Relaxed crystal structures

Ca2Ru2O7 (Fd-3m), relaxed in r2SCAN+rVV10:
{"group": "Fd-3m", "origin": 2, "cell": {"a": 10.167}, "sites": [["Ca", "16c", 0, 0, 0], ["Ru", "16d", 0.5, 0.5, 0.5], ["O", "8a", 0.125, 0.125, 0.125], ["O", "48f", 0.4306, 0.125, 0.125]]}

Ca2Ta2O7 (Fd-3m), relaxed in r2SCAN+rVV10:
{"group": "Fd-3m", "origin": 2, "cell": {"a": 10.405}, "sites": [["Ca", "16c", 0, 0, 0], ["Ta", "16d", 0.5, 0.5, 0.5], ["O", "8a", 0.125, 0.125, 0.125], ["O", "48f", 0.4321, 0.125, 0.125]]}

Ba2Pa2O7 (Fd-3m), relaxed in r2SCAN+rVV10:
{"group": "Fd-3m", "origin": 2, "cell": {"a": 11.561}, "sites": [["Ba", "16c", 0, 0, 0], ["Pa", "16d", 0.5, 0.5, 0.5], ["O", "8a", 0.125, 0.125, 0.125], ["O", "48f", 0.4328, 0.125, 0.125]]}

Pb2Ta2O7 (Fd-3m), relaxed in r2SCAN+rVV10:
{"group": "Fd-3m", "origin": 2, "cell": {"a": 10.69}, "sites": [["Pb", "16c", 0, 0, 0], ["Ta", "16d", 0.5, 0.5, 0.5], ["O", "8a", 0.125, 0.125, 0.125], ["O", "48f", 0.4396, 0.125, 0.125]]}

Pb2Pa2O7 (Fd-3m), relaxed in r2SCAN+rVV10:
{"group": "Fd-3m", "origin": 2, "cell": {"a": 11.389}, "sites": [["Pb", "16c", 0, 0, 0], ["Pa", "16d", 0.5, 0.5, 0.5], ["O", "8a", 0.125, 0.125, 0.125], ["O", "48f", 0.429, 0.125, 0.125]]}

Pb2Ta2O7 (Cmmm), relaxed in r2SCAN+rVV10:
{"group": "Cmmm", "cell": {"a": 6.57, "b": 7.577, "c": 5.648}, "sites": [["Pb", "4g", 0.2655, 0, 0], ["Ta", "4j", 0, 0.2254, 0.5], ["O", "2c", 0.5, 0, 0.5], ["O", "4k", 0, 0, 0.2898], ["O", "8m", 0.25, 0.25, 0.2824]]}

Tl2Nb2O7 (Fd-3m), relaxed in r2SCAN+rVV10:
{"group": "Fd-3m", "origin": 2, "cell": {"a": 10.594}, "sites": [["Tl", "16c", 0, 0, 0], ["Nb", "16d", 0.5, 0.5, 0.5], ["O", "8a", 0.125, 0.125, 0.125], ["O", "48f", 0.4375, 0.125, 0.125]]}

Cd2Re2O7 (Fd-3m), relaxed in r2SCAN+rVV10:
{"group": "Fd-3m", "origin": 2, "cell": {"a": 10.199}, "sites": [["Cd", "16c", 0, 0, 0], ["Re", "16d", 0.5, 0.5, 0.5], ["O", "8a", 0.125, 0.125, 0.125], ["O", "48f", 0.4309, 0.125, 0.125]]}

Ce2Ac2O7 (Fd-3m), relaxed in r2SCAN+rVV10:
{"group": "Fd-3m", "origin": 2, "cell": {"a": 11.358}, "sites": [["Ac", "16c", 0, 0, 0], ["Ce", "16d", 0.5, 0.5, 0.5], ["O", "8a", 0.125, 0.125, 0.125], ["O", "48f", 0.4103, 0.125, 0.125]]}

Ac2Th2O7 (Fd-3m), relaxed in r2SCAN+rVV10:
{"group": "Fd-3m", "origin": 2, "cell": {"a": 11.555}, "sites": [["Ac", "16c", 0, 0, 0], ["Th", "16d", 0.5, 0.5, 0.5], ["O", "8a", 0.125, 0.125, 0.125], ["O", "48f", 0.4069, 0.125, 0.125]]}

Ag2W2O7 (Fd-3m), relaxed in r2SCAN:
{"group": "Fd-3m", "origin": 2, "cell": {"a": 10.316}, "sites": [["Ag", "16c", 0, 0, 0], ["W", "16d", 0.5, 0.5, 0.5], ["O", "8a", 0.125, 0.125, 0.125], ["O", "48f", 0.4425, 0.125, 0.125]]}

La2Po2O7 (Fd-3m), relaxed in r2SCAN+rVV10:
{"group": "Fd-3m", "origin": 2, "cell": {"a": 11.161}, "sites": [["La", "16c", 0, 0, 0], ["Po", "16d", 0.5, 0.5, 0.5], ["O", "8a", 0.125, 0.125, 0.125], ["O", "48f", 0.4058, 0.125, 0.125]]}

Y2Po2O7 (Fd-3m), relaxed in r2SCAN:
{"group": "Fd-3m", "origin": 2, "cell": {"a": 10.852}, "sites": [["Y", "16c", 0, 0, 0], ["Po", "16d", 0.5, 0.5, 0.5], ["O", "8a", 0.125, 0.125, 0.125], ["O", "48f", 0.3958, 0.125, 0.125]]}

Ac2Te2O7 (Fd-3m), relaxed in r2SCAN:
{"group": "Fd-3m", "origin": 2, "cell": {"a": 11.239}, "sites": [["Ac", "16c", 0, 0, 0], ["Te", "16d", 0.5, 0.5, 0.5], ["O", "8a", 0.125, 0.125, 0.125], ["O", "48f", 0.4154, 0.125, 0.125]]}

Pb2Ac2O7 (Fd-3m), relaxed in r2SCAN+rVV10:
{"group": "Fd-3m", "origin": 2, "cell": {"a": 11.182}, "sites": [["Ac", "16c", 0, 0, 0], ["Pb", "16d", 0.5, 0.5, 0.5], ["O", "8a", 0.125, 0.125, 0.125], ["O", "48f", 0.4153, 0.125, 0.125]]}
